Relaxed crystal structures

Y6Al2SiS14 (P3), relaxed in r2SCAN:
{"group": "P3", "cell": {"a": 9.699, "c": 5.924}, "sites": [["Y", "3d", 0.1132, 0.2986, 0], ["Y", "3d", 0.4729, 0.4383, 0.513], ["Al", "1a", 0, 0, 0.5845], ["Al", "1b", "1/3", "2/3", 0.6898], ["Si", "1c", "2/3", "1/3", 0.0895], ["S", "1a", 0, 0, 0.2114], ["S", "1c", "2/3", "1/3", 0.7319], ["S", "3d", 0.0981, 0.5684, 0.9243], ["S", "3d", 0.1862, 0.4243, 0.4586], ["S", "3d", 0.2417, 0.146, 0.7403], ["S", "3d", 0.4373, 0.1893, 0.2344]]}

Y2MoO3(SeO3)3 (P-1), relaxed in r2SCAN:
{"group": "P-1", "cell": {"a": 6.513, "b": 7.086, "c": 10.783, "alpha": 84.84, "beta": 73.19, "gamma": 86.46}, "sites": [["Y", "2i", 0.2027, 0.1825, 0.1686], ["Y", "2i", 0.2676, 0.3608, 0.4909], ["Mo", "2i", 0.2782, 0.1077, 0.7946], ["Se", "2i", 0.2026, 0.6604, 0.2167], ["Se", "2i", 0.2123, 0.8599, 0.5064], ["Se", "2i", 0.3424, 0.6368, 0.8578], ["O", "2i", 0.0402, 0.1916, 0.393], ["O", "2i", 0.0593, 0.8723, 0.1959], ["O", "2i", 0.0816, 0.6001, 0.3816], ["O", "2i", 0.1, 0.4996, 0.149], ["O", "2i", 0.1775, 0.8287, 0.8208], ["O", "2i", 0.2133, 0.1665, 0.9549], ["O", "2i", 0.2817, 0.0381, 0.5831], ["O", "2i", 0.3062, 0.3255, 0.7011], ["O", "2i", 0.3585, 0.662, 0.5403], ["O", "2i", 0.4269, 0.3453, 0.2706], ["O", "2i", 0.4499, 0.7282, 0.9617], ["O", "2i", 0.4533, 0.9752, 0.2323]]}
